Relaxed structures from a DFT study of interstitial H in amorphous In-Ga-Zn oxide (In:Ga:Zn = 2:1:1)

They can include metastable forms and reference structures, such as a clean host or a free molecule. Learned potentials proposed many of the starting structures, and made any amorphous part.

A periodic cell (Ga18HIn36O99Zn18, charge +1), relaxed in r2SCAN:
172
Lattice="13.0015 0 0 0 13.0015 0 0 0 13.0015" pbc="T T T"
O 0.474 0.506 0.014
O 3.298 1.621 0.1
Zn 7.446 2.829 0.088
O 12.135 6.357 0.064
In 2.67 3.57 0.207
O 0.73 4.207 0.316
H 5.426 11.136 0.285
Ga 2.068 12.521 0.327
O 7.605 6.231 0.515
O 11.072 11.459 0.522
In 9.338 12.704 0.516
O 6.794 0.943 0.618
In 1.189 6.421 0.567
O 9.484 8.643 0.636
Ga 7.684 8.085 0.692
In 3.898 8.93 0.82
Zn 5 1.747 0.946
O 5.713 3.819 0.859
Ga 9.097 5.254 0.937
O 3.286 5.466 0.882
O 5.337 7.487 1.075
O 1.934 8.344 1.149
O 5.193 10.684 1.151
O 0.904 11.197 1.169
O 11.437 3.536 1.355
Ga 10.027 2.445 1.535
O 8.506 3.6 1.688
O 12.05 8.683 1.665
In 12.392 12.699 1.748
O 3.081 12.744 1.836
Ga 0.717 9.496 1.865
In 10.328 9.946 2.05
O 10.469 0.734 2.134
O 8.729 11.441 2.132
O 2.407 3.217 2.337
Zn 6.934 10.648 2.263
In 0.214 3.529 2.435
O 10.014 5.947 2.363
O 7.292 8.768 2.446
O 1.108 5.699 2.644
Zn 6.918 0.664 2.676
O 0.371 1.281 2.841
Zn 2.437 1.327 2.819
Ga 2.937 5 2.782
O 5.5 2 2.862
In 6.237 3.978 2.941
Zn 11.294 7.295 2.854
O 4.089 9.243 3.083
In 4.185 11.541 3.071
In 5.55 7.624 3.168
O 11.499 11.358 3.343
O 4.668 5.574 3.406
O 6.176 11.971 3.489
O 7.417 5.501 3.7
O 0.856 9.48 3.733
Ga 9.224 5.21 3.84
O 10.039 8.67 3.789
In 9.669 12.417 3.933
O 8.289 1.046 3.976
O 10.031 3.619 4.285
O 3.365 0.825 4.395
Zn 8.266 9.167 4.533
O 11.946 6.543 4.631
Ga 12.682 10.617 4.637
O 12.917 3.411 4.696
O 2.448 4.657 4.667
In 1.005 6.348 4.676
Zn 5.011 1.709 4.797
In 12.727 1.133 4.868
In 2.723 9.313 4.856
O 3.347 11.248 4.93
O 6.553 7.961 5.004
O 0.618 12.156 5.05
Ga 9.373 2.082 5.072
O 5.85 3.526 5.096
O 2.779 7.282 5.097
O 8.533 11.102 5.147
O 10.739 0.816 5.183
Zn 11.462 4.575 5.346
In 4.343 4.976 5.526
O 9.434 6.089 5.517
Zn 7.431 6.302 5.536
Zn 6.781 11.958 5.454
Ga 2.395 12.746 5.541
In 10.635 7.955 5.78
O 11.791 9.763 6.005
O 5.847 0.496 6.077
O 1.367 1.365 6.157
In 1.482 3.536 6.28
O 8.711 8.645 6.52
O 8.686 2.445 6.711
O 3.584 3.344 6.705
Zn 6.95 3.333 6.675
O 1.047 5.885 6.794
O 4.051 9.09 6.757
O 1.53 9.401 6.758
In 6.026 8.633 6.914
O 4.721 6.286 7.094
O 6.66 10.647 7.115
O 7.35 5.261 7.182
O 11.296 4.601 7.281
In 2.792 7.3 7.271
O 2.93 12.514 7.421
In 8.972 10.436 7.488
In 9.365 5.495 7.794
In 12.91 10.219 7.841
In 4.965 0.671 7.896
O 10.717 7.17 7.888
In 2.999 10.443 7.967
O 12.661 12.396 8.021
O 0.452 2.827 8.122
O 9.417 12.339 8.062
In 1.263 0.783 8.228
In 8.335 1.115 8.339
O 6.45 2.294 8.267
In 12.638 6.06 8.312
Ga 3.754 3.571 8.496
O 10.916 10.155 8.677
O 2.438 4.826 8.809
In 6.084 5.978 8.83
O 3.457 1.741 8.902
In 11.467 3.211 8.913
O 6.092 8.059 8.939
Ga 6.373 10.921 8.947
Ga 11.067 12.596 8.934
O 10.477 1.402 9.077
O 12.858 8.018 9.102
O 6.433 12.74 9.122
O 2.968 7.712 9.318
Ga 11.026 8.424 9.312
O 9.583 4.103 9.418
O 5.181 4.227 9.444
O 1.461 10.409 9.398
O 4.578 10.564 9.414
O 7.886 10.056 9.553
O 8.041 6.254 9.706
Zn 1.181 3.591 9.871
O 12.562 4.77 10.015
Ga 6.407 2.896 10.112
O 1.206 1.357 10.303
Zn 8.012 8.13 10.297
Zn 4.663 8.314 10.308
O 8.001 1.684 10.367
In 3.055 5.794 10.538
In 1.344 8.666 10.577
O 10.025 8.004 10.74
Ga 8.692 4.918 10.816
O 11.667 12.589 10.769
In 3.269 1.433 11.014
Zn 9.839 1.839 11.011
O 5.351 1.728 11.107
O 2.747 3.664 11.13
O 4.961 6.444 11.096
Ga 4.099 11.013 11.182
O 11.713 2.51 11.276
In 6.785 0.241 11.433
Ga 12.766 0.98 11.386
O 7.196 4.011 11.451
O 1.655 6.853 11.585
Zn 7.639 10.423 11.597
O 3.597 9.321 11.732
O 12.618 9.324 11.688
O 2.916 12.317 11.671
Zn 11.977 11.052 11.845
O 5.782 11.439 11.763
O 8.498 12.066 11.787
O 7.131 8.676 12.021
In 11.919 4.41 12.282
O 9.829 4.95 12.264
In 11.163 8.05 12.526
O 9.352 1.757 12.899
In 5.536 5.707 12.972

A periodic cell (Ga18HIn36O99Zn18, charge +1), relaxed in HSE06:
172
Lattice="13.0015 0 0 0 13.0015 0 0 0 13.0015" pbc="T T T"
O 0.478 0.465 0.008
In 5.559 5.72 0.004
O 3.298 1.658 0.076
Zn 7.45 2.831 0.099
O 12.137 6.354 0.05
In 2.647 3.58 0.19
O 0.721 4.217 0.308
H 5.412 11.091 0.285
Ga 2.084 12.515 0.34
O 7.628 6.233 0.536
O 11.12 11.431 0.531
In 9.403 12.663 0.51
O 6.77 0.968 0.602
In 1.175 6.429 0.578
Ga 7.754 8.08 0.713
O 9.543 8.631 0.665
In 3.896 8.887 0.805
O 5.732 3.848 0.882
Ga 9.11 5.233 0.946
O 3.27 5.458 0.867
Zn 4.987 1.763 0.954
O 5.312 7.462 1.111
O 1.94 8.343 1.146
O 5.187 10.629 1.139
O 0.949 11.196 1.206
O 11.443 3.529 1.345
Ga 10.05 2.415 1.506
O 8.536 3.574 1.671
O 12.083 8.668 1.68
In 12.423 12.673 1.775
O 3.131 12.764 1.829
Ga 0.74 9.493 1.892
O 10.506 0.714 2.109
In 10.382 9.94 2.078
O 8.774 11.421 2.123
O 2.406 3.229 2.319
Zn 6.974 10.643 2.264
In 0.221 3.529 2.41
O 10.014 5.921 2.378
O 7.294 8.759 2.438
O 1.113 5.704 2.643
Zn 6.924 0.666 2.66
O 0.368 1.315 2.798
Zn 2.432 1.329 2.826
Ga 2.937 5.003 2.765
O 5.51 2.007 2.861
Zn 11.28 7.288 2.86
In 6.23 3.98 2.953
In 4.195 11.472 3.013
O 4.077 9.212 3.114
In 5.566 7.644 3.176
O 4.663 5.586 3.41
O 11.525 11.344 3.366
O 6.168 11.965 3.446
O 7.414 5.48 3.722
O 0.888 9.498 3.74
O 10.032 8.659 3.784
O 8.326 1.028 3.928
Ga 9.219 5.203 3.857
In 9.694 12.398 3.931
O 10.009 3.617 4.325
O 3.284 0.943 4.464
O 11.948 6.54 4.647
Zn 8.292 9.196 4.592
O 12.932 3.434 4.66
O 2.466 4.68 4.657
In 0.988 6.306 4.681
Ga 12.772 10.639 4.701
In 12.728 1.172 4.82
Zn 5.011 1.67 4.779
In 2.704 9.362 4.918
O 3.421 11.288 4.893
O 0.649 12.253 4.895
O 6.525 7.98 5.038
Ga 9.369 2.053 5.064
O 5.858 3.501 5.094
O 8.515 11.13 5.144
O 10.756 0.818 5.154
Zn 11.462 4.56 5.343
O 2.612 7.352 5.263
Zn 6.75 11.941 5.435
In 4.366 4.918 5.493
O 9.437 6.101 5.516
Zn 7.449 6.337 5.549
Ga 2.39 12.737 5.529
In 10.656 7.967 5.77
O 11.778 9.768 5.992
O 5.835 0.482 6.077
O 1.288 1.392 6.187
In 1.481 3.523 6.263
O 8.782 8.666 6.514
O 1.427 10.081 6.535
O 8.653 2.36 6.697
Zn 6.963 3.318 6.678
O 3.562 3.387 6.73
O 1.015 5.756 6.795
In 5.841 8.613 6.903
O 3.856 9.026 6.855
O 4.786 6.262 7.021
O 6.597 10.572 7.088
O 7.382 5.249 7.185
O 11.28 4.552 7.278
In 2.835 7.039 7.368
O 2.941 12.592 7.419
In 8.955 10.409 7.54
In 9.384 5.477 7.775
In 12.843 10.321 7.829
In 4.946 0.683 7.887
O 10.722 7.131 7.877
In 2.924 10.518 7.968
O 12.625 12.461 8.047
O 9.402 12.314 8.104
In 1.25 0.823 8.227
O 0.478 2.87 8.175
In 8.286 1.072 8.338
O 6.434 2.289 8.268
In 12.604 6.015 8.286
Ga 3.781 3.601 8.515
O 10.901 10.108 8.678
O 2.54 4.946 8.807
In 6.134 5.97 8.815
O 3.476 1.787 8.916
In 11.473 3.21 8.943
O 6.011 8.027 8.902
Ga 6.331 10.911 8.908
Ga 11.041 12.656 8.952
O 10.443 1.432 9.073
O 12.874 7.957 9.05
O 6.43 12.726 9.062
O 2.939 7.687 9.335
Ga 11.056 8.383 9.291
O 9.601 4.134 9.418
O 5.226 4.245 9.442
O 1.4 10.351 9.371
O 4.532 10.612 9.39
O 7.832 10.031 9.538
O 8.034 6.263 9.735
Zn 1.203 3.667 9.849
O 12.559 4.785 10.014
Ga 6.41 2.875 10.112
O 1.228 1.294 10.305
Zn 4.641 8.289 10.307
O 7.987 1.649 10.357
Zn 8.07 8.121 10.351
In 1.297 8.622 10.535
In 3.069 5.809 10.613
O 10.069 7.983 10.734
Ga 8.698 4.915 10.817
O 11.644 12.61 10.778
In 3.268 1.424 11.006
Zn 9.833 1.815 11.01
O 5.346 1.703 11.087
O 2.725 3.683 11.107
O 4.959 6.439 11.152
Ga 4.108 11.009 11.179
O 11.73 2.509 11.267
Ga 12.783 0.977 11.389
O 7.224 3.977 11.444
In 6.789 0.246 11.472
O 1.649 6.867 11.607
O 12.602 9.315 11.648
Zn 7.604 10.434 11.572
O 3.644 9.316 11.732
O 2.941 12.312 11.694
Zn 11.982 11.053 11.827
O 5.788 11.442 11.753
O 8.486 12.062 11.819
O 7.193 8.672 12.055
In 11.912 4.407 12.286
O 9.831 4.941 12.268
In 11.185 8.051 12.526
O 9.371 1.708 12.892

A periodic cell (Ga18HIn36O99Zn18, charge +1), relaxed in r2SCAN:
172
Lattice="13.0015 0 0 0 13.0015 0 0 0 13.0015" pbc="T T T"
O 0.494 0.448 0.044
O 3.192 1.677 0.035
Zn 7.236 2.834 0.164
In 2.721 3.648 0.207
O 12.027 6.349 0.232
O 0.704 4.163 0.29
Ga 2.176 12.637 0.4
In 9.558 12.665 0.443
O 7.802 6.303 0.462
O 11.269 11.418 0.523
O 6.605 0.957 0.578
In 1.141 6.393 0.556
Ga 7.787 8.154 0.689
In 3.839 8.644 0.748
O 9.568 8.735 0.665
O 4.398 10.655 0.748
O 5.665 3.985 0.855
Ga 9.195 5.229 0.992
O 3.083 5.576 1.037
O 5.391 7.348 1.034
Zn 4.738 1.355 1.131
O 1.874 8.274 1.176
O 11.303 3.64 1.397
O 1.13 11.264 1.383
Ga 9.966 2.428 1.543
O 8.448 3.626 1.713
O 12.133 8.649 1.714
In 12.519 12.665 1.838
O 3.274 0.002 1.878
Ga 0.786 9.519 1.925
O 10.595 0.746 2.08
In 10.509 9.952 2.087
O 8.936 11.457 2.063
O 2.395 3.277 2.322
In 0.16 3.552 2.402
O 9.969 6.105 2.439
Zn 11.819 6.747 2.421
O 7.274 8.807 2.371
Zn 6.91 0.687 2.611
O 0.575 5.753 2.642
Zn 7.315 10.666 2.743
O 0.373 1.385 2.818
O 5.501 2.054 2.837
Ga 3.036 4.976 2.805
In 4.199 11.31 2.752
In 6.286 4.022 2.898
Zn 2.4 1.421 2.952
In 5.673 7.583 3.131
O 4.149 9.089 3.107
H 9.573 7.881 3.273
O 6.097 12.009 3.271
O 4.722 5.587 3.437
O 11.575 11.316 3.419
O 7.399 5.618 3.712
O 8.369 1.131 3.786
O 9.822 8.663 3.8
O 0.927 9.448 3.771
In 9.741 12.471 3.844
Ga 9.211 5.31 3.927
O 9.982 3.699 4.345
O 3.247 1.142 4.598
O 2.435 4.774 4.577
Zn 5.048 1.706 4.735
O 12.903 3.441 4.696
In 0.925 6.366 4.674
O 11.867 6.522 4.704
O 8.289 11.148 4.739
O 3.451 11.344 4.696
Ga 12.914 10.636 4.79
O 0.7 12.317 4.789
In 12.707 1.202 4.854
Zn 8.183 9.224 4.871
In 2.799 9.379 4.874
Ga 9.337 2.106 5.042
O 10.717 0.85 5.149
O 5.902 3.539 5.07
O 6.55 8.03 5.09
O 2.571 7.37 5.26
Zn 11.464 4.583 5.389
In 4.378 4.942 5.492
Zn 6.69 11.94 5.489
Ga 2.441 12.744 5.475
O 9.354 6.185 5.59
Zn 7.351 6.327 5.622
In 10.704 7.942 5.827
O 5.862 0.524 6.03
O 11.786 9.765 5.994
O 1.239 1.422 6.232
In 1.442 3.549 6.271
O 1.412 10.241 6.436
O 8.898 8.757 6.616
O 8.64 2.366 6.689
Zn 6.956 3.337 6.677
O 3.527 3.442 6.703
O 0.985 5.732 6.771
O 3.834 9.06 6.785
O 4.779 6.281 7.036
In 5.834 8.742 6.955
O 7.354 5.241 7.235
O 6.708 10.649 7.158
O 11.257 4.559 7.319
In 2.81 7.033 7.34
O 2.991 12.614 7.36
In 4.941 0.704 7.85
In 9.363 5.503 7.838
In 12.85 10.347 7.834
In 8.966 10.377 7.835
O 10.756 7.132 7.94
In 2.943 10.558 7.973
O 12.628 12.501 8.033
O 9.453 12.335 8.08
In 1.274 0.852 8.245
O 0.476 2.917 8.241
In 8.266 1.072 8.343
O 6.403 2.33 8.251
In 12.639 5.996 8.337
Ga 3.734 3.626 8.501
O 2.491 4.975 8.802
O 10.958 10.113 8.797
O 3.426 1.804 8.882
In 6.099 6.001 8.866
O 6.133 8.054 8.88
In 11.465 3.203 8.974
Ga 11.062 12.696 8.972
O 6.487 12.791 8.979
O 10.406 1.443 9.12
O 12.949 7.942 9.093
Ga 6.287 10.972 9.118
O 2.957 7.701 9.286
O 1.375 10.386 9.331
O 4.555 10.411 9.28
Ga 11.14 8.364 9.358
O 9.578 4.105 9.465
O 5.168 4.254 9.455
O 7.866 10.052 9.627
O 8.06 6.27 9.753
Zn 1.213 3.691 9.924
Ga 6.374 2.905 10.099
O 12.535 4.778 10.099
Zn 4.629 8.514 10.114
O 1.223 1.319 10.34
Zn 8.056 8.13 10.342
O 7.955 1.73 10.376
In 3.128 5.868 10.583
In 1.427 8.687 10.576
O 10.092 7.966 10.768
O 11.668 12.609 10.795
Ga 8.696 4.921 10.853
In 3.275 1.391 10.986
O 5.05 6.527 11.012
O 5.332 1.708 11.053
Zn 9.778 1.893 11.055
O 2.772 3.756 11.126
O 11.686 2.47 11.328
O 5.92 11.374 11.294
Ga 12.791 0.977 11.438
In 6.793 0.268 11.485
O 7.139 4.075 11.477
O 1.621 6.828 11.585
O 3.522 9.217 11.636
O 12.687 9.31 11.683
Zn 7.71 10.45 11.659
Zn 12.084 11.052 11.78
O 8.54 12.112 11.791
O 3.019 12.317 11.77
Ga 4.24 10.938 11.882
O 7.2 8.7 12.042
In 11.902 4.39 12.281
O 9.838 4.871 12.287
In 11.208 8.104 12.545
In 5.869 5.731 12.754
O 9.256 1.733 12.942

A periodic cell (Ga18HIn36O99Zn18, charge +1), relaxed in HSE06:
172
Lattice="13.0015 0 0 0 13.0015 0 0 0 13.0015" pbc="T T T"
O 0.493 0.457 0.045
O 3.209 1.706 0.028
Zn 7.215 2.868 0.175
In 2.684 3.648 0.205
O 12.045 6.362 0.215
O 0.693 4.183 0.288
Ga 2.164 12.629 0.404
In 9.574 12.639 0.433
O 7.79 6.312 0.489
O 11.28 11.414 0.52
O 6.604 0.995 0.576
In 1.147 6.396 0.559
Ga 7.828 8.161 0.704
In 3.817 8.652 0.715
O 9.606 8.712 0.681
O 4.345 10.654 0.758
O 5.691 4.035 0.885
Ga 9.18 5.224 0.997
O 3.069 5.557 1.04
Zn 4.733 1.364 1.14
O 5.336 7.357 1.056
O 1.875 8.274 1.184
O 11.329 3.619 1.385
O 1.108 11.271 1.366
Ga 9.99 2.411 1.496
O 8.481 3.598 1.676
O 12.146 8.655 1.717
In 12.512 12.676 1.83
O 3.262 0.008 1.871
Ga 0.793 9.527 1.923
O 10.594 0.735 2.069
In 10.528 9.948 2.089
O 8.961 11.442 2.05
O 2.381 3.283 2.323
In 0.163 3.56 2.406
O 9.977 6.08 2.442
Zn 11.817 6.745 2.395
O 7.26 8.813 2.36
Zn 6.903 0.703 2.616
O 0.557 5.754 2.647
Zn 7.331 10.68 2.738
O 0.354 1.392 2.817
O 5.496 2.069 2.845
Ga 3.051 4.973 2.801
In 4.187 11.316 2.755
In 6.265 4.031 2.925
Zn 2.381 1.419 2.953
In 5.646 7.627 3.131
O 4.137 9.107 3.141
O 6.082 12.012 3.225
H 9.583 7.881 3.282
O 11.571 11.324 3.409
O 4.729 5.603 3.45
O 7.427 5.557 3.73
O 8.374 1.115 3.786
O 9.832 8.664 3.798
O 0.94 9.497 3.758
In 9.741 12.471 3.824
Ga 9.236 5.298 3.942
O 9.987 3.69 4.383
O 3.204 1.152 4.612
O 2.447 4.798 4.566
Zn 5.014 1.701 4.738
O 12.919 3.448 4.697
In 0.912 6.328 4.684
O 11.871 6.513 4.738
O 8.268 11.152 4.696
O 3.435 11.353 4.685
In 12.706 1.215 4.849
Ga 12.909 10.658 4.771
O 0.686 12.338 4.795
Zn 8.203 9.23 4.893
In 2.779 9.395 4.885
Ga 9.34 2.086 5.04
O 10.724 0.839 5.126
O 5.875 3.535 5.088
O 6.559 8.023 5.088
O 2.471 7.413 5.318
Zn 11.473 4.573 5.41
In 4.366 4.931 5.495
Zn 6.684 11.937 5.488
Ga 2.429 12.733 5.482
O 9.362 6.194 5.592
Zn 7.363 6.314 5.609
In 10.725 7.944 5.83
O 5.816 0.501 6.023
O 11.822 9.756 5.983
O 1.199 1.437 6.253
In 1.431 3.54 6.292
O 1.425 10.303 6.434
O 8.954 8.788 6.616
O 8.613 2.308 6.676
Zn 6.96 3.331 6.683
O 3.5 3.459 6.712
O 0.981 5.681 6.781
O 3.825 9.069 6.779
In 5.809 8.728 6.934
O 4.765 6.273 7.016
O 6.721 10.611 7.127
O 7.372 5.24 7.24
O 11.25 4.545 7.338
In 2.809 7.02 7.348
O 2.98 12.628 7.368
In 9.371 5.505 7.841
In 12.857 10.382 7.811
In 4.936 0.711 7.851
O 10.765 7.118 7.937
In 8.998 10.362 7.871
In 2.944 10.569 7.966
O 9.458 12.321 8.118
O 12.633 12.511 8.054
O 6.399 2.317 8.25
In 1.273 0.863 8.252
In 8.254 1.05 8.343
O 0.472 2.915 8.272
In 12.634 5.97 8.331
Ga 3.74 3.632 8.506
O 2.511 4.984 8.82
O 6.103 8.034 8.845
O 10.988 10.084 8.78
O 3.439 1.814 8.888
In 6.113 5.998 8.859
O 6.485 12.773 8.926
In 11.468 3.209 8.998
Ga 6.293 10.962 9.048
Ga 11.069 12.719 8.98
O 10.408 1.454 9.111
O 12.958 7.882 9.111
O 4.568 10.415 9.244
O 2.954 7.688 9.281
Ga 11.169 8.344 9.349
O 1.374 10.344 9.302
O 5.192 4.256 9.432
O 9.585 4.121 9.467
O 7.846 10.035 9.614
O 8.055 6.269 9.767
Zn 1.218 3.718 9.927
Ga 6.376 2.891 10.093
O 12.532 4.787 10.104
Zn 4.618 8.526 10.084
O 1.242 1.286 10.341
O 7.949 1.702 10.362
Zn 8.095 8.118 10.381
In 3.14 5.873 10.593
In 1.418 8.665 10.555
O 10.118 7.977 10.764
O 11.674 12.619 10.797
Ga 8.693 4.912 10.855
In 3.279 1.397 10.991
O 5.333 1.689 11.033
Zn 9.783 1.865 11.038
O 5.051 6.507 11.033
O 2.768 3.769 11.133
O 11.705 2.482 11.315
O 5.894 11.41 11.308
Ga 12.802 0.986 11.434
In 6.795 0.279 11.513
O 7.15 4.05 11.469
O 1.664 6.848 11.608
O 3.537 9.235 11.621
Zn 7.649 10.459 11.633
O 12.692 9.309 11.667
Zn 12.102 11.058 11.783
O 8.511 12.103 11.818
O 3.012 12.332 11.782
Ga 4.228 10.955 11.893
O 7.231 8.694 12.063
In 11.894 4.395 12.286
O 9.838 4.896 12.292
In 11.226 8.109 12.535
In 5.859 5.768 12.787
O 9.307 1.683 12.915

A periodic cell (Ga18HIn36O99Zn18, charge -1), relaxed in r2SCAN:
172
Lattice="13.0015 0 0 0 13.0015 0 0 0 13.0015" pbc="T T T"
O 3.322 1.767 0.027
O 12.085 6.344 0.073
Zn 7.236 2.855 0.162
In 2.791 3.694 0.217
O 0.749 4.174 0.304
Ga 2.313 12.262 0.42
In 9.524 12.629 0.521
O 6.674 0.961 0.602
O 7.756 6.234 0.573
In 1.126 6.402 0.57
O 3.823 10.864 0.621
O 11.241 11.4 0.578
O 9.591 8.707 0.715
In 3.789 8.773 0.715
H 6.451 10.723 0.716
Ga 7.841 8.075 0.793
O 5.683 4.012 0.855
O 3.175 5.615 0.946
Ga 9.206 5.167 0.971
O 5.384 7.507 1.031
Zn 4.795 1.359 1.127
O 1.867 8.27 1.195
O 11.378 3.583 1.353
Ga 10.028 2.394 1.506
O 1.099 11.213 1.521
O 8.49 3.549 1.673
O 12.117 8.644 1.732
In 12.533 12.678 1.822
O 3.284 0.047 1.86
Ga 0.771 9.465 1.996
O 10.592 0.731 2.132
In 10.475 9.962 2.163
Zn 7.133 10.685 2.154
O 8.922 11.454 2.214
O 2.431 3.315 2.34
In 0.203 3.582 2.4
O 10.019 5.935 2.421
O 7.371 8.748 2.53
Zn 6.948 0.664 2.658
O 0.996 5.714 2.685
O 0.391 1.392 2.807
Ga 2.89 5.089 2.802
In 4.215 11.382 2.76
Zn 2.424 1.451 2.9
O 5.542 2.031 2.851
In 6.213 4.038 2.905
Zn 11.3 7.279 2.905
O 4.144 9.195 3.033
In 5.606 7.621 3.138
O 6.172 11.925 3.339
O 4.648 5.621 3.42
O 11.602 11.352 3.449
O 7.377 5.572 3.726
O 10.053 8.659 3.827
O 0.888 9.38 3.846
O 8.352 1.052 3.91
Ga 9.179 5.268 3.905
In 9.741 12.41 3.992
O 9.988 3.675 4.344
Zn 8.252 9.195 4.532
O 3.267 1.134 4.553
O 12.907 3.457 4.691
O 2.441 4.751 4.691
In 0.964 6.427 4.692
O 11.907 6.564 4.705
O 3.444 11.368 4.699
In 12.733 1.208 4.838
Zn 5.054 1.715 4.763
Ga 12.87 10.643 4.789
O 0.706 12.297 4.849
In 2.809 9.416 4.895
O 6.485 8.006 5.046
Ga 9.359 2.097 5.065
O 5.909 3.539 5.075
O 8.481 11.13 5.132
O 10.756 0.863 5.199
O 2.683 7.386 5.187
Zn 11.458 4.603 5.366
Zn 6.716 11.928 5.419
In 4.382 4.931 5.494
Ga 2.45 12.78 5.482
O 9.389 6.15 5.566
Zn 7.39 6.384 5.607
In 10.618 8.022 5.821
O 5.876 0.515 6.031
O 11.796 9.795 6.048
O 1.282 1.42 6.21
In 1.485 3.561 6.266
O 8.703 8.703 6.514
O 1.456 10.168 6.49
O 8.679 2.42 6.711
O 3.585 3.373 6.709
Zn 6.978 3.367 6.685
O 1.006 5.871 6.801
O 3.9 9.076 6.807
In 5.936 8.769 6.912
O 4.776 6.229 7.061
O 7.365 5.28 7.228
O 6.569 10.73 7.181
O 11.281 4.627 7.305
In 2.859 7.077 7.299
O 3.005 12.611 7.364
In 8.843 10.462 7.574
In 9.369 5.55 7.821
In 4.984 0.679 7.865
O 10.716 7.213 7.918
In 12.876 10.341 7.86
In 2.967 10.555 7.982
O 9.448 12.363 8.042
O 12.658 12.499 8.047
In 1.29 0.858 8.236
O 0.473 2.92 8.169
In 8.302 1.092 8.342
O 6.448 2.326 8.253
In 12.623 6.074 8.338
Ga 3.784 3.608 8.498
O 10.927 10.21 8.739
O 2.505 4.918 8.778
O 3.472 1.785 8.899
In 11.468 3.223 8.928
In 6.124 6.02 8.882
O 6.045 8.073 8.856
Ga 11.061 12.633 8.963
O 6.511 12.79 9.033
O 10.462 1.434 9.109
O 12.886 8.027 9.098
Ga 6.325 10.958 9.204
O 2.909 7.686 9.265
Ga 11.067 8.472 9.327
O 9.583 4.146 9.429
O 1.406 10.399 9.363
O 4.492 10.521 9.431
O 5.214 4.248 9.451
O 7.902 10.027 9.487
O 8.07 6.344 9.777
Zn 1.214 3.653 9.886
O 12.55 4.781 10.045
Ga 6.417 2.899 10.107
Zn 4.597 8.429 10.101
O 1.226 1.396 10.313
O 8.024 1.716 10.382
Zn 8.134 8.277 10.385
In 3.087 5.842 10.565
In 1.387 8.676 10.577
Ga 8.697 4.95 10.833
O 10.127 8.028 10.788
O 11.668 12.615 10.796
In 3.292 1.43 11.009
Zn 9.867 1.841 11.05
O 5.014 6.509 11.018
O 5.386 1.691 11.052
O 2.762 3.756 11.116
O 11.759 2.467 11.336
O 5.891 11.375 11.302
Ga 12.85 0.949 11.448
In 6.853 0.254 11.471
O 7.17 4.066 11.467
Ga 4.108 10.951 11.469
O 1.618 6.836 11.578
O 3.51 9.18 11.585
O 2.952 12.364 11.621
O 12.735 9.365 11.764
Zn 12.112 11.105 11.85
O 8.468 11.982 11.924
O 7.246 8.584 12.11
Zn 7.365 10.451 12.239
In 11.942 4.396 12.263
O 9.845 4.864 12.263
In 11.242 8.122 12.574
In 5.783 5.81 12.824
O 9.353 1.661 12.913
O 0.569 0.226 12.98
